Relaxed structures from a DFT study of interstitial Si at the Si core of the basal 30° Shockley partial in SiC (P63mc)

They can include metastable forms and reference structures, such as a clean host or a free molecule. Learned potentials proposed many of the starting structures, and made any amorphous part.

The defect in the dipole's cell (C448Si449, charge +1, net moment 1 μB), relaxed in r2SCAN:
897
Lattice="19.1785 -20.1684 -0.681 18.2296 20.1684 0.7312 0 0 12.3107" pbc="T T T"
C 24.236 -2.806 0.019
Si 25.879 -1.933 -0.028
Si 11.867 0.265 0.037
C 19.018 -2.831 0.125
Si 20.764 -2.188 0.072
C 15.389 -0.328 0.068
C 17.27 -17.956 0.204
Si 20.836 -17.33 0.206
C 20.88 -5.35 0.217
Si 19.086 -4.726 0.206
Si 24.437 -4.684 0.248
Si 15.482 -2.217 0.175
C 15.551 -15.434 0.287
C 20.887 -15.44 0.256
Si 19.113 -14.808 0.265
C 19.14 -12.912 0.291
C 24.503 -12.924 0.322
Si 15.584 -12.287 0.32
Si 20.924 -12.29 0.294
C 15.592 -10.403 0.318
C 20.931 -10.397 0.303
Si 17.367 -9.771 0.297
Si 22.711 -9.765 0.328
C 12.034 -7.89 0.346
C 17.36 -7.877 0.274
C 22.7 -7.862 0.319
Si 15.579 -7.259 0.288
Si 20.909 -7.244 0.274
C 15.559 -5.374 0.257
Si 13.778 -4.754 0.3
C 13.736 -2.861 0.264
Si 10.249 -2.316 0.331
C 13.804 -12.903 0.356
C 10.259 -10.386 0.416
C 26.289 -10.399 0.408
Si 12.038 -9.771 0.366
Si 10.254 -7.282 0.409
Si 26.283 -7.207 0.43
C 10.25 -5.41 0.414
C 26.267 -5.273 0.419
Si 28.073 -9.771 0.476
C 28.068 -7.853 0.519
Si 8.48 -4.781 0.492
C 8.487 -2.904 0.534
C 31.686 -5.352 0.643
Si 29.913 -4.702 0.605
Si 8.667 0.249 0.592
C 3.226 -2.842 0.678
C 29.917 -2.802 0.71
Si 5.002 -2.219 0.656
Si 31.756 -2.192 0.751
C 5.075 -0.324 0.754
Si 3.328 0.315 0.787
C 31.876 -0.298 0.867
Si 30.135 0.338 0.933
Si 35.426 0.323 0.858
C 3.426 2.205 0.883
Si 7.05 2.788 0.944
C 8.848 2.116 0.991
C 30.193 2.239 1.027
Si 33.739 2.846 0.97
C 7.09 4.686 1.004
Si 5.304 5.338 0.972
Si 28.478 2.991 1.114
C 28.488 4.84 1.141
Si 10.698 5.295 1.128
Si 32.016 5.375 1.064
C 10.693 7.211 1.137
Si 7.112 7.859 1.055
C 24.966 2.349 1.249
Si 26.708 5.436 1.211
C 26.708 7.309 1.213
Si 12.477 7.848 1.215
Si 28.488 7.911 1.157
C 12.471 9.749 1.232
Si 24.929 10.406 1.217
C 24.932 12.286 1.217
Si 25.005 0.501 1.3
Si 12.521 2.785 1.347
Si 23.193 2.913 1.321
C 12.496 4.683 1.258
C 17.862 4.73 1.343
C 23.167 4.785 1.29
Si 16.074 5.351 1.32
Si 21.392 5.393 1.319
C 16.054 7.246 1.284
C 21.379 7.279 1.296
Si 17.829 7.879 1.301
Si 23.152 7.908 1.269
C 17.823 9.767 1.295
C 23.151 9.785 1.257
Si 14.257 10.387 1.275
Si 19.601 10.404 1.291
C 14.263 12.289 1.303
C 19.611 12.296 1.303
Si 12.485 12.918 1.281
Si 17.837 12.917 1.319
Si 23.163 12.913 1.267
C 23.179 14.795 1.303
Si 21.418 15.434 1.345
C 23.31 -0.255 1.434
C 14.338 2.191 1.409
C 19.7 2.224 1.394
Si 17.91 2.843 1.403
C 17.864 14.806 1.357
Si 16.095 15.439 1.367
C 16.144 17.334 1.432
Si 17.933 17.966 1.438
Si 23.384 -2.141 1.531
C 18.049 -0.317 1.547
Si 19.791 0.331 1.494
C 18.007 19.861 1.511
C 21.666 -2.816 1.644
Si 14.446 0.3 1.584
C 19.932 -17.957 1.731
Si 18.168 -17.327 1.75
Si 21.748 -4.714 1.748
C 16.384 -2.844 1.715
Si 18.134 -2.204 1.661
C 12.659 -0.35 1.683
C 18.215 -15.438 1.798
Si 16.446 -14.805 1.825
Si 21.793 -14.814 1.804
C 21.82 -12.913 1.832
Si 18.251 -12.289 1.833
C 18.259 -10.4 1.836
Si 20.036 -9.767 1.836
C 14.694 -7.879 1.837
C 20.028 -7.869 1.818
Si 18.242 -7.251 1.806
C 18.219 -5.361 1.763
C 23.552 -5.331 1.792
Si 16.433 -4.737 1.778
Si 12.824 -2.232 1.796
C 16.47 -12.912 1.851
Si 12.924 -12.273 1.905
Si 23.607 -12.293 1.858
C 12.928 -10.396 1.897
C 23.612 -10.391 1.877
Si 14.702 -9.77 1.859
Si 25.395 -9.758 1.938
Si 12.912 -7.264 1.873
Si 23.585 -7.234 1.861
C 12.893 -5.378 1.856
Si 11.113 -4.756 1.936
C 11.065 -2.83 1.944
Si 9.366 -9.769 1.964
C 9.364 -7.895 1.953
C 25.389 -7.827 1.963
Si 7.592 -7.272 2.015
C 7.6 -5.397 2.042
Si 27.271 -4.746 1.952
Si 28.996 -7.257 2.076
C 29.03 -5.366 2.119
Si 5.842 -4.746 2.107
Si 7.666 -2.256 2.116
Si 32.604 -4.728 2.204
C 5.878 -2.853 2.168
Si 2.355 -2.206 2.228
Si 25.971 -1.821 2.194
C 7.826 -0.365 2.195
C 32.651 -2.83 2.279
Si 29.137 -2.19 2.334
Si 34.449 -2.201 2.299
C 2.423 -0.311 2.304
Si 0.672 0.321 2.33
Si 6.026 0.289 2.282
Si 27.64 0.575 2.28
C 27.423 -2.938 2.387
C 34.527 -0.306 2.387
Si 32.769 0.329 2.427
Si 4.345 2.821 2.438
C 29.257 -0.303 2.491
C 6.126 2.177 2.451
C 32.843 2.218 2.505
C 4.395 4.715 2.495
Si 9.779 2.727 2.62
Si 31.09 2.859 2.567
C 9.791 4.646 2.63
C 31.122 4.748 2.609
Si 8.001 5.308 2.567
C 8.01 7.222 2.597
C 27.615 2.382 2.668
Si 29.369 5.423 2.677
C 29.376 7.299 2.689
Si 9.796 7.844 2.667
C 9.793 9.753 2.702
C 25.817 9.784 2.747
C 25.998 -0.121 2.822
Si 25.845 2.939 2.782
C 25.825 4.807 2.769
Si 13.395 5.326 2.799
Si 24.05 5.412 2.817
C 13.378 7.227 2.767
C 18.721 7.259 2.844
C 24.043 7.292 2.803
Si 15.158 7.863 2.814
Si 20.493 7.892 2.836
Si 25.818 7.912 2.76
C 15.151 9.756 2.816
C 20.489 9.776 2.827
Si 11.584 10.378 2.768
Si 16.933 10.394 2.834
Si 22.265 10.409 2.803
C 11.592 12.281 2.807
C 22.273 12.295 2.809
Si 20.502 12.918 2.842
C 11.605 2.136 2.89
C 22.353 2.245 2.884
Si 15.235 2.825 2.936
Si 20.569 2.858 2.919
C 15.19 4.714 2.86
C 20.524 4.744 2.87
Si 18.741 5.366 2.875
C 16.943 12.29 2.853
Si 15.168 12.912 2.851
C 15.195 14.804 2.892
C 20.525 14.804 2.879
Si 18.76 15.438 2.904
C 20.694 -0.302 3.05
Si 22.435 0.354 2.984
C 17.033 2.209 2.952
C 18.803 17.332 2.965
C 24.503 -2.78 3.126
C 15.398 -0.332 3.113
Si 17.141 0.315 3.063
C 19.04 -2.829 3.215
Si 15.484 -2.22 3.242
Si 20.796 -2.187 3.179
C 17.271 -17.956 3.28
Si 20.837 -17.331 3.281
C 20.888 -15.44 3.333
Si 19.113 -14.808 3.341
C 15.559 -5.374 3.332
C 20.888 -5.348 3.303
Si 19.093 -4.725 3.29
Si 24.441 -4.728 3.321
C 13.738 -2.865 3.321
Si 11.787 0.255 3.285
C 15.552 -15.435 3.363
C 13.806 -12.904 3.433
C 19.141 -12.912 3.368
C 24.501 -12.922 3.399
Si 15.585 -12.288 3.396
Si 20.925 -12.29 3.371
C 15.592 -10.403 3.393
C 20.932 -10.396 3.38
Si 12.037 -9.772 3.442
Si 17.367 -9.772 3.373
Si 22.712 -9.765 3.407
C 12.034 -7.891 3.423
C 17.36 -7.878 3.35
C 22.703 -7.859 3.399
Si 15.58 -7.26 3.365
Si 20.911 -7.243 3.355
Si 13.779 -4.756 3.373
C 10.258 -10.386 3.494
C 26.292 -10.403 3.483
Si 10.254 -7.284 3.477
Si 26.306 -7.239 3.527
C 10.248 -5.413 3.484
C 26.317 -5.278 3.519
Si 28.08 -9.785 3.557
C 28.089 -7.865 3.604
Si 8.477 -4.787 3.58
C 8.474 -2.915 3.644
Si 10.226 -2.314 3.591
C 31.712 -5.371 3.726
Si 29.95 -4.729 3.701
C 3.225 -2.841 3.748
Si 5.003 -2.218 3.725
C 30.039 -2.832 3.828
C 5.084 -0.324 3.797
Si 3.332 0.314 3.844
Si 8.591 0.264 3.841
Si 26.459 -3.298 3.88
Si 31.814 -2.195 3.851
Si 35.43 0.322 3.936
C 31.873 -0.298 3.963
Si 30.11 0.344 4.032
C 3.429 2.204 3.957
Si 7.036 2.803 4.029
Si 33.741 2.846 4.047
C 8.812 2.14 4.087
C 30.202 2.232 4.111
C 7.082 4.696 4.083
Si 5.3 5.343 4.05
Si 32.018 5.374 4.141
Si 7.113 7.856 4.131
C 10.215 -0.505 4.154
Si 28.474 2.927 4.204
C 28.484 4.802 4.224
Si 10.7 5.293 4.201
C 10.694 7.208 4.212
Si 28.488 7.912 4.236
C 25.006 2.251 4.343
C 12.502 4.687 4.329
Si 26.713 5.424 4.292
C 26.71 7.301 4.291
Si 12.479 7.841 4.293
Si 23.154 7.904 4.346
C 12.477 9.739 4.31
C 23.152 9.782 4.334
Si 24.928 10.406 4.294
C 24.932 12.287 4.293
Si 23.163 12.914 4.343
Si 25.13 0.348 4.427
Si 12.534 2.795 4.418
Si 23.228 2.87 4.404
C 17.862 4.727 4.421
C 23.184 4.757 4.369
Si 16.074 5.348 4.398
Si 21.404 5.379 4.396
C 16.053 7.244 4.363
C 21.385 7.269 4.374
Si 17.829 7.877 4.379
C 17.823 9.765 4.373
Si 14.262 10.38 4.353
Si 19.601 10.402 4.369
C 14.275 12.28 4.381
C 19.611 12.294 4.381
Si 12.502 12.902 4.36
Si 17.839 12.915 4.397
C 17.866 14.804 4.435
C 23.179 14.796 4.375
Si 16.099 15.436 4.445
Si 21.417 15.435 4.42
C 23.375 -0.289 4.515
C 14.353 2.192 4.48
C 19.699 2.221 4.472
Si 17.909 2.839 4.481
C 16.148 17.332 4.51
Si 17.935 17.965 4.516
C 18.035 -0.316 4.625
Si 14.53 0.299 4.644
Si 19.787 0.328 4.574
C 18.009 19.861 4.59
C 21.764 -2.815 4.715
Si 18.133 -2.204 4.738
Si 23.544 -2.159 4.696
C 12.842 -0.365 4.738
C 19.935 -17.958 4.808
Si 18.169 -17.329 4.827
C 18.217 -5.363 4.841
Si 21.78 -4.713 4.829
C 16.377 -2.84 4.793
C 18.216 -15.439 4.876
Si 16.446 -14.805 4.903
Si 21.789 -14.811 4.882
C 16.47 -12.912 4.929
C 21.817 -12.912 4.91
Si 18.251 -12.29 4.911
Si 23.606 -12.297 4.936
C 18.259 -10.401 4.913
Si 14.706 -9.776 4.937
Si 20.036 -9.768 4.914
C 14.704 -7.893 4.914
C 20.027 -7.87 4.895
Si 18.241 -7.252 4.884
Si 23.598 -7.238 4.941
C 12.926 -5.417 4.933
C 23.589 -5.329 4.88
Si 16.43 -4.736 4.856
Si 12.867 -2.259 4.869
Si 12.924 -12.273 4.981
C 12.929 -10.396 4.975
C 23.611 -10.396 4.955
Si 9.367 -9.766 5.042
Si 25.395 -9.773 5.015
C 9.367 -7.887 5.031
C 25.394 -7.853 5.039
Si 12.929 -7.284 4.95
Si 11.152 -4.835 5.009
C 11.164 -3.006 5.013
Si 7.59 -7.273 5.094
C 7.592 -5.402 5.122
Si 29.023 -7.297 5.169
C 29.106 -5.414 5.233
Si 5.832 -4.752 5.185
C 5.845 -2.867 5.247
Si 7.602 -2.249 5.198
Si 27.381 -4.85 5.309
Si 32.621 -4.732 5.29
C 27.436 -2.951 5.322
Si 2.362 -2.206 5.306
C 7.614 -0.355 5.296
C 32.684 -2.836 5.374
Si 29.159 -2.192 5.371
Si 34.466 -2.202 5.386
C 2.442 -0.311 5.38
Si 0.68 0.319 5.408
Si 5.929 0.305 5.373
C 34.539 -0.306 5.465
Si 32.787 0.331 5.499
C 6.101 2.191 5.531
Si 4.334 2.833 5.518
C 29.197 -0.293 5.554
C 32.85 2.22 5.584
Si 31.098 2.862 5.642
C 4.388 4.722 5.573
Si 8.003 5.308 5.644
Si 9.798 2.739 5.688
C 9.797 4.652 5.707
C 31.126 4.749 5.685
Si 29.372 5.422 5.745
C 8.01 7.221 5.675
Si 9.798 7.838 5.745
C 27.599 2.357 5.752
C 25.825 4.797 5.846
C 13.377 7.224 5.848
C 29.378 7.298 5.762
Si 25.819 7.912 5.835
C 9.798 9.744 5.782
C 25.817 9.785 5.824
Si 11.592 10.365 5.847
C 10.242 -0.514 5.893
C 11.636 2.155 5.949
Si 25.844 2.926 5.855
C 15.188 4.712 5.941
C 20.528 4.739 5.946
Si 13.392 5.322 5.88
Si 24.053 5.405 5.893
C 18.723 7.257 5.921
C 24.044 7.288 5.88
Si 15.157 7.861 5.893
Si 20.495 7.889 5.913
C 15.152 9.753 5.896
C 20.49 9.774 5.903
Si 16.934 10.392 5.913
Si 22.265 10.408 5.879
C 11.612 12.262 5.886
C 16.946 12.288 5.932
C 22.274 12.296 5.886
Si 15.173 12.908 5.931
Si 20.503 12.919 5.92
C 25.984 -0.328 5.979
C 17.029 2.209 6.032
C 22.359 2.23 5.958
Si 15.23 2.824 6.016
Si 20.574 2.852 5.993
Si 18.744 5.364 5.951
C 15.206 14.799 5.973
C 20.527 14.805 5.957
Si 18.762 15.438 5.983
C 18.807 17.333 6.044
C 20.705 -0.308 6.116
Si 22.454 0.338 6.052
Si 27.61 0.537 6.125
Si 20.822 -2.195 6.241
C 15.387 -0.328 6.221
Si 11.865 0.266 6.192
Si 17.134 0.315 6.156
C 19.055 -2.831 6.279
C 24.466 -2.809 6.301
Si 15.48 -2.217 6.328
C 17.272 -17.956 6.36
Si 20.836 -17.331 6.361
C 15.552 -15.434 6.442
C 20.887 -15.441 6.411
Si 19.113 -14.809 6.42
C 19.14 -12.912 6.446
Si 20.924 -12.291 6.449
C 17.359 -7.879 6.428
Si 15.579 -7.26 6.442
Si 20.915 -7.245 6.43
C 15.557 -5.375 6.411
C 20.897 -5.351 6.375
Si 19.101 -4.727 6.363
Si 24.495 -4.704 6.423
C 13.735 -2.861 6.417
C 13.805 -12.903 6.511
C 24.502 -12.928 6.477
Si 15.584 -12.288 6.475
C 15.592 -10.403 6.473
C 20.932 -10.397 6.458
Si 12.037 -9.772 6.521
Si 17.367 -9.772 6.451
Si 22.713 -9.767 6.485
C 12.034 -7.89 6.501
C 22.707 -7.86 6.475
Si 13.777 -4.754 6.454
Si 10.248 -2.316 6.486
Si 26.25 -2.164 6.468
C 10.258 -10.387 6.571
C 26.29 -10.41 6.564
Si 28.08 -9.792 6.638
Si 10.254 -7.282 6.564
Si 26.288 -7.274 6.619
C 10.249 -5.411 6.569
C 26.284 -5.384 6.647
Si 8.48 -4.782 6.647
C 28.082 -7.882 6.679
C 8.486 -2.904 6.689
Si 8.667 0.249 6.747
C 31.727 -5.369 6.815
Si 29.975 -4.721 6.805
C 3.225 -2.842 6.833
Si 5.002 -2.219 6.811
C 30.027 -2.825 6.891
Si 31.812 -2.196 6.924
C 5.075 -0.325 6.91
Si 3.328 0.314 6.942
C 31.899 -0.299 7.028
Si 35.431 0.323 7.015
C 3.426 2.205 7.038
Si 30.161 0.34 7.096
C 8.848 2.116 7.146
Si 7.051 2.787 7.099
Si 33.742 2.846 7.126
Si 5.303 5.336 7.127
C 30.205 2.238 7.183
C 7.09 4.685 7.159
Si 32.017 5.375 7.219
Si 7.113 7.853 7.21
Si 28.483 2.972 7.276
C 28.491 4.828 7.297
Si 10.698 5.293 7.284
C 10.693 7.207 7.294
Si 28.489 7.91 7.311
C 24.998 2.251 7.416
C 12.497 4.682 7.414
C 23.182 4.758 7.445
Si 26.712 5.431 7.364
C 16.054 7.245 7.441
C 26.71 7.305 7.365
Si 12.478 7.843 7.375
Si 23.154 7.904 7.422
C 12.476 9.741 7.396
C 23.151 9.782 7.411
Si 14.262 10.381 7.433
Si 19.602 10.402 7.446
Si 24.928 10.406 7.372
C 24.932 12.285 7.371
Si 12.503 12.904 7.443
Si 23.163 12.913 7.422
Si 25.073 0.35 7.516
C 19.697 2.22 7.543
Si 12.521 2.785 7.503
Si 23.219 2.871 7.478
C 17.862 4.729 7.497
Si 16.075 5.35 7.475
Si 21.402 5.379 7.474
C 21.385 7.269 7.452
Si 17.829 7.877 7.456
C 17.823 9.766 7.451
C 14.276 12.28 7.462
C 19.612 12.294 7.459
Si 17.839 12.915 7.476
C 17.868 14.804 7.515
C 23.179 14.795 7.458
Si 16.102 15.437 7.528
Si 21.417 15.434 7.501
C 23.336 -0.294 7.614
Si 19.789 0.327 7.64
C 14.337 2.19 7.563
Si 17.909 2.841 7.555
C 16.153 17.333 7.597
Si 17.938 17.965 7.598
C 18.046 -0.319 7.693
Si 14.444 0.3 7.737
C 18.01 19.861 7.668
C 21.724 -2.821 7.806
Si 18.133 -2.207 7.803
Si 23.492 -2.177 7.788
C 12.658 -0.35 7.838
C 19.933 -17.957 7.887
Si 18.169 -17.327 7.906
C 18.22 -5.365 7.912
Si 16.434 -4.738 7.929
Si 21.779 -4.719 7.907
C 16.383 -2.845 7.862
C 18.215 -15.438 7.954
Si 16.446 -14.805 7.981
Si 21.792 -14.816 7.959
C 16.47 -12.912 8.007
C 21.817 -12.917 7.987
Si 18.25 -12.29 7.989
Si 23.604 -12.3 8.013
C 18.259 -10.401 7.99
C 23.607 -10.403 8.032
Si 14.702 -9.77 8.014
Si 20.036 -9.769 7.991
C 14.693 -7.88 7.991
C 20.028 -7.872 7.97
Si 12.912 -7.264 8.028
Si 18.243 -7.253 7.958
Si 23.595 -7.238 8.024
C 12.892 -5.378 8.01
C 23.586 -5.338 7.96
Si 12.822 -2.232 7.95
Si 12.924 -12.273 8.059
C 12.928 -10.396 8.052
Si 9.366 -9.769 8.118
Si 25.39 -9.779 8.1
C 9.364 -7.894 8.108
C 25.381 -7.874 8.128
Si 11.112 -4.756 8.091
C 11.064 -2.83 8.099
C 27.224 -2.727 8.095
Si 7.592 -7.271 8.17
Si 28.98 -7.238 8.238
C 7.6 -5.397 8.197
Si 27.209 -4.665 8.168
C 28.995 -5.327 8.277
Si 5.842 -4.746 8.262
C 5.878 -2.853 8.323
Si 7.666 -2.256 8.272
Si 32.615 -4.726 8.374
Si 2.356 -2.206 8.385
Si 29.075 -2.161 8.389
C 7.826 -0.365 8.351
Si 6.026 0.289 8.437
C 32.665 -2.829 8.458
Si 34.456 -2.2 8.468
C 2.424 -0.311 8.46
C 34.532 -0.305 8.548
Si 0.673 0.321 8.488
Si 27.63 0.557 8.486
C 29.27 -0.29 8.636
Si 32.776 0.331 8.587
C 6.126 2.176 8.606
Si 4.345 2.82 8.593
C 32.847 2.22 8.663
Si 31.094 2.863 8.724
C 4.394 4.714 8.651
Si 8.001 5.306 8.723
C 27.612 2.377 8.836
Si 9.78 2.726 8.776
C 9.791 4.645 8.787
C 31.125 4.751 8.763
Si 29.371 5.424 8.83
C 8.01 7.219 8.754
C 29.377 7.3 8.842
Si 9.796 7.841 8.825
Si 25.846 2.947 8.922
C 25.827 4.812 8.914
C 13.378 7.227 8.926
Si 25.818 7.914 8.911
C 9.794 9.746 8.863
C 25.817 9.785 8.901
Si 11.579 10.382 8.925
C 11.605 2.136 9.046
C 22.34 2.243 9.031
C 15.189 4.713 9.015
C 20.521 4.744 9.023
Si 13.394 5.326 8.956
Si 18.74 5.367 9.028
Si 24.051 5.413 8.968
C 18.72 7.259 8.999
C 24.043 7.293 8.957
Si 15.157 7.863 8.971
Si 20.492 7.892 8.989
C 15.151 9.756 8.976
C 20.489 9.776 8.98
Si 16.933 10.394 8.991
Si 22.265 10.409 8.956
C 11.582 12.293 8.962
C 16.944 12.29 9.011
C 22.273 12.295 8.964
Si 15.17 12.912 9.011
Si 20.503 12.918 8.998
C 20.526 14.804 9.035
C 26.024 -0.23 9.083
Si 22.411 0.351 9.125
C 17.032 2.208 9.105
Si 15.234 2.825 9.09
Si 20.562 2.859 9.067
C 15.203 14.804 9.055
Si 18.762 15.438 9.062
C 18.806 17.332 9.125
C 20.672 -0.305 9.191
Si 17.137 0.314 9.212
Si 20.768 -2.194 9.305
C 15.395 -0.333 9.265
C 17.271 -17.955 9.438
Si 20.838 -17.332 9.437
C 20.886 -5.356 9.449
Si 19.091 -4.728 9.438
C 19.019 -2.833 9.353
C 24.424 -2.782 9.369
Si 15.481 -2.221 9.391
Si 11.787 0.255 9.441
C 15.552 -15.434 9.52
C 20.888 -15.441 9.489
Si 19.113 -14.809 9.497
C 19.14 -12.913 9.524
Si 20.923 -12.291 9.527
C 15.592 -10.403 9.548
C 20.929 -10.399 9.535
Si 17.367 -9.772 9.528
C 17.36 -7.879 9.504
Si 15.58 -7.26 9.519
Si 20.911 -7.247 9.507
C 15.559 -5.375 9.484
Si 13.778 -4.756 9.526
Si 24.469 -4.689 9.504
C 13.736 -2.866 9.473
Si 26.205 -2.086 9.469
C 13.805 -12.903 9.589
C 24.5 -12.924 9.555
Si 15.584 -12.287 9.552
C 10.258 -10.383 9.649
C 26.291 -10.409 9.643
Si 12.038 -9.771 9.597
Si 22.709 -9.769 9.562
C 12.034 -7.89 9.579
C 22.699 -7.868 9.552
Si 10.254 -7.283 9.632
C 10.248 -5.413 9.639
Si 28.074 -9.775 9.711
Si 26.286 -7.217 9.67
C 26.277 -5.295 9.663
Si 8.477 -4.787 9.736
Si 10.227 -2.314 9.747
C 28.069 -7.857 9.751
C 8.474 -2.915 9.8
C 31.683 -5.35 9.881
Si 29.905 -4.697 9.854
C 3.227 -2.841 9.905
C 29.928 -2.801 9.948
Si 5.004 -2.218 9.881
Si 31.755 -2.186 9.992
C 5.085 -0.324 9.953
Si 3.332 0.314 10
Si 8.592 0.264 9.996
C 31.863 -0.292 10.117
Si 35.431 0.323 10.094
C 3.429 2.204 10.113
Si 30.105 0.356 10.179
C 8.812 2.14 10.243
Si 7.036 2.803 10.184
Si 33.741 2.847 10.205
C 7.082 4.696 10.239
Si 5.3 5.342 10.206
C 10.216 -0.505 10.309
C 30.2 2.243 10.265
Si 32.018 5.376 10.297
Si 7.113 7.854 10.289
Si 28.472 2.943 10.359
C 28.485 4.814 10.377
Si 10.7 5.294 10.358
Si 26.713 5.436 10.44
C 10.693 7.209 10.37
C 26.71 7.309 10.442
Si 28.489 7.915 10.389
Si 24.929 10.407 10.449
C 24.933 12.287 10.448
Si 25.04 0.47 10.519
C 24.967 2.333 10.469
Si 23.197 2.907 10.545
C 12.502 4.687 10.485
C 23.168 4.782 10.521
C 16.053 7.245 10.519
C 21.38 7.278 10.529
Si 12.476 7.848 10.451
Si 17.828 7.879 10.534
Si 23.152 7.909 10.499
C 12.47 9.751 10.47
C 17.823 9.767 10.529
C 23.151 9.785 10.488
Si 14.256 10.388 10.51
Si 19.601 10.404 10.523
C 14.261 12.29 10.538
C 19.611 12.296 10.537
Si 12.483 12.921 10.516
Si 23.164 12.914 10.498
C 23.18 14.796 10.531
C 14.355 2.192 10.636
C 19.692 2.224 10.624
Si 12.535 2.795 10.574
Si 17.905 2.841 10.635
C 17.859 4.729 10.575
Si 16.072 5.35 10.553
Si 21.393 5.391 10.55
Si 17.839 12.917 10.554
C 17.867 14.806 10.593
Si 16.1 15.439 10.606
Si 21.418 15.435 10.576
C 23.313 -0.265 10.655
Si 19.772 0.33 10.719
C 16.149 17.334 10.675
Si 17.936 17.966 10.677
C 18.009 19.861 10.748
Si 23.388 -2.162 10.795
C 18.024 -0.317 10.776
Si 14.531 0.298 10.8
C 16.367 -2.841 10.944
C 21.652 -2.817 10.854
Si 18.118 -2.205 10.884
C 12.844 -0.366 10.894
C 19.935 -17.958 10.965
Si 18.169 -17.328 10.984
C 18.215 -15.438 11.032
Si 21.789 -14.811 11.038
C 20.025 -7.871 11.049
Si 18.24 -7.252 11.037
C 18.213 -5.363 10.991
C 23.564 -5.345 11.029
Si 16.426 -4.736 11.008
Si 21.758 -4.715 10.977
Si 12.869 -2.26 11.024
Si 16.446 -14.805 11.059
C 16.469 -12.911 11.085
C 21.817 -12.912 11.066
Si 12.925 -12.271 11.137
Si 18.25 -12.29 11.067
Si 23.606 -12.295 11.092
C 12.929 -10.394 11.13
C 18.257 -10.401 11.069
C 23.61 -10.395 11.11
Si 14.707 -9.775 11.092
Si 20.035 -9.769 11.069
C 14.705 -7.892 11.069
Si 12.93 -7.284 11.106
Si 23.588 -7.237 11.092
C 12.927 -5.417 11.088
Si 9.368 -9.765 11.197
Si 25.393 -9.763 11.17
C 9.367 -7.886 11.187
C 25.384 -7.845 11.191
Si 7.591 -7.273 11.25
Si 11.153 -4.835 11.165
Si 27.172 -4.629 11.212
C 11.165 -3.006 11.168
C 27.147 -2.691 11.159
Si 28.966 -7.221 11.31
C 7.593 -5.402 11.277
C 28.965 -5.307 11.349
Si 5.833 -4.752 11.34
Si 32.597 -4.724 11.438
C 5.846 -2.867 11.403
Si 7.603 -2.249 11.354
C 32.638 -2.828 11.518
Si 2.363 -2.206 11.462
Si 34.442 -2.199 11.537
Si 28.998 -2.134 11.476
C 7.615 -0.355 11.452
C 2.442 -0.31 11.536
Si 5.93 0.305 11.529
C 34.529 -0.305 11.62
Si 0.681 0.32 11.564
C 29.159 -0.255 11.69
Si 32.776 0.331 11.653
C 6.102 2.191 11.687
C 32.846 2.22 11.739
Si 4.334 2.833 11.674
C 4.388 4.723 11.729
Si 9.799 2.74 11.843
Si 31.093 2.863 11.797
C 31.123 4.752 11.841
Si 8.003 5.309 11.801
C 8.01 7.222 11.833
C 27.581 2.399 11.904
C 9.797 4.653 11.863
Si 29.371 5.43 11.899
C 29.377 7.304 11.917
Si 9.796 7.845 11.901
C 9.79 9.754 11.937
C 10.243 -0.514 12.049
C 25.855 -0.103 12.037
Si 25.824 2.974 11.991
C 25.819 4.83 11.994
Si 13.392 5.324 12.036
Si 24.043 5.424 12.046
C 13.376 7.227 12.002
C 24.04 7.301 12.035
Si 15.156 7.864 12.048
Si 25.818 7.916 11.99
C 25.818 9.788 11.979
Si 11.574 10.39 12.001
Si 22.265 10.41 12.035
C 11.571 12.303 12.039
C 22.274 12.297 12.041
C 11.637 2.154 12.105
C 22.343 2.259 12.108
Si 20.561 2.864 12.146
C 15.187 4.713 12.096
C 20.519 4.749 12.101
Si 18.738 5.369 12.106
C 18.72 7.261 12.076
Si 20.491 7.895 12.068
C 15.149 9.758 12.051
C 20.489 9.778 12.059
Si 16.931 10.395 12.068
C 16.94 12.292 12.087
Si 15.164 12.915 12.085
Si 20.503 12.919 12.076
C 15.191 14.808 12.126
C 20.527 14.805 12.112
Si 18.763 15.439 12.139
Si 22.412 0.369 12.186
Si 27.569 0.578 12.238
C 17.031 2.209 12.189
Si 15.23 2.824 12.172
C 18.809 17.333 12.201
C 20.678 -0.3 12.269
Si 17.135 0.315 12.314
